Relaxed structures from a DFT study of the aqueous cleavage of the Al-N bond of Al(OH)2(H2O)-NHAl(OH)2(H2O) (a cluster model of AlN) by H2SO4; 3 further explicit waters, its parts already together

They can include metastable forms and fragments. Learned potentials proposed many of the starting structures.

The reactants' complex (2 Al, 17 H, 1 N, 13 O and 1 S atoms, singlet), relaxed in B3LYP-D4 in a continuum of water:
34
pbc="F F F"
O -1.446 -3.092 1.429
Al -0.863 -1.466 1.267
O -1.367 -0.291 2.465
O 0.95 -1.406 1.378
N -1.294 -0.943 -0.513
Al -1.807 0.846 -0.869
O -3.276 1.346 -0.113
O -1.77 1.035 -2.617
O -0.398 1.867 -0.293
O 0.489 0.941 -3.825
S 1.609 0.352 -2.88
O 1.124 -0.968 -2.449
O 1.733 1.272 -1.736
O 2.801 0.305 -3.701
O 2.257 -2.541 -0.533
O 2.254 0.687 2.166
O -0.115 2.004 2.26
H -1.355 -3.542 2.279
H -2.306 -0.242 2.694
H 1.464 -0.593 1.708
H 1.508 -1.866 0.661
H -2.042 -1.56 -0.854
H -3.409 1.148 0.824
H -2.252 1.78 -3.005
H -0.246 2.001 0.704
H 0.474 1.701 -0.756
H -0.43 0.976 -3.352
H -0.486 -1.153 -1.12
H 3.218 -2.422 -0.491
H 1.954 -1.989 -1.294
H 2.677 0.56 3.029
H 1.511 1.317 2.325
H -0.666 1.188 2.459
H -0.493 2.747 2.754

The products' complex (2 Al, 17 H, 1 N, 13 O and 1 S atoms, singlet), relaxed in B3LYP-D4 in a continuum of water:
34
pbc="F F F"
O 2.331 -2.311 -3.321
Al 1.336 -1.799 -1.992
O 0.418 -3.091 -1.213
O 0.28 -0.471 -2.438
N 2.461 -0.991 -0.636
Al -1.844 0.871 0.377
O -2.64 -0.61 -0.115
O -2.789 2.286 0.745
O -0.62 1.289 -0.883
O 0.362 0.449 3.875
S 0.276 -0.042 2.509
O 1.386 0.431 1.664
O 0.164 -1.515 2.451
O -1.028 0.524 1.914
O -1.261 -2.64 0.57
O -0.931 4.205 1.422
O 1.142 2.819 0.244
H 2.758 -3.177 -3.286
H 0.805 -3.975 -1.141
H -0.282 -0.547 -3.22
H 0.117 1.919 -0.581
H 3.065 -0.266 -1.038
H -3.067 -0.659 -0.983
H 3.091 -1.68 -0.212
H 1.956 -0.54 0.149
H -0.561 -2.852 -0.193
H -0.236 0.565 -1.519
H 1.365 2.097 0.871
H -0.727 -2.24 1.329
H -1.869 -1.874 0.236
H -0.892 4.251 2.389
H -1.657 3.56 1.224
H -3.393 2.634 0.074
H 0.484 3.379 0.726

An intermediate (2 Al, 17 H, 1 N, 13 O and 1 S atoms, singlet), relaxed in B3LYP-D4 in a continuum of water:
34
pbc="F F F"
O 2.658 -1.084 -1.808
Al 1.271 -2.154 -1.553
O -0.19 -1.746 -2.481
O 1.596 -3.859 -1.711
N 0.764 -1.517 0.163
Al 0.369 0.403 0.389
O -0.127 0.659 -1.473
O -1.453 -0.023 0.873
O 2.228 0.746 -0.039
O 0.077 2.258 0.576
S -1.194 3.082 0.354
O -1.638 2.845 -1.035
O -2.205 2.552 1.312
O -0.876 4.479 0.616
O -0.88 1.804 3.653
O 0.806 0.329 2.284
O -2.488 -1.597 -0.964
H 3.143 -1.034 -2.642
H -0.27 -1.989 -3.413
H -2.011 0.763 1.084
H 2.453 -4.192 -1.412
H -0.036 -2.057 0.504
H -0.797 1.374 -1.595
H -1.941 -0.602 0.209
H 2.55 0.146 -0.795
H 2.466 1.66 -0.262
H 1.514 -1.742 0.825
H -1.709 -1.762 -1.553
H -1.455 2.123 2.919
H -1.466 1.302 4.24
H 0.195 0.87 2.879
H 1.716 0.565 2.523
H -2.744 -2.468 -0.625
H -0.326 -0.134 -2.044

A reactant or product on its own (8 H, 7 O and 1 S atoms, singlet), relaxed in B3LYP-D4 in a continuum of water:
16
pbc="F F F"
O 0.817 -1.446 -1.228
O 0.148 1.123 -1.91
O -1.347 1.862 -0.075
O -1.171 0.022 1.664
S 0.137 -0.494 2.133
O 1.227 0.395 1.76
O 0.367 -1.866 1.359
O 0.101 -0.89 3.526
H 0.334 -2.094 -1.768
H 1.757 -1.613 -1.416
H 0.397 0.183 -1.718
H -0.302 1.111 -2.77
H -0.71 1.571 -0.886
H -1.261 1.141 0.659
H 0.524 -1.709 0.378
H -1.018 2.703 0.29

A reactant or product on its own (2 H, 4 O and 1 S atoms, singlet), relaxed in B3LYP-D4 in a continuum of water:
7
pbc="F F F"
O 1.02 1.355 0.287
S -0.056 0.484 -0.055
O -1.291 0.99 -0.558
O 0.565 -0.546 -1.071
O -0.455 -0.403 1.182
H -0.105 -1.145 -1.464
H 0.322 -0.735 1.679

A reactant or product on its own (1 Al, 5 H, 7 O and 1 S atoms, singlet), relaxed in B3LYP-D4 in a continuum of water:
14
pbc="F F F"
O -0.962 -0.712 3.043
S -0.45 0.344 2.184
O -0.952 1.668 2.515
O 1.034 0.319 2.094
O -0.961 0.026 0.734
Al -0.215 -0.359 -0.801
O 1.543 -0.208 -0.334
O -0.645 -1.709 -1.745
O -0.631 1.065 -1.875
H 1.597 -0.022 0.669
H 2.23 -0.84 -0.605
H -0.437 -2.606 -1.45
H -0.568 1.039 -2.847
H -0.584 1.994 -1.582
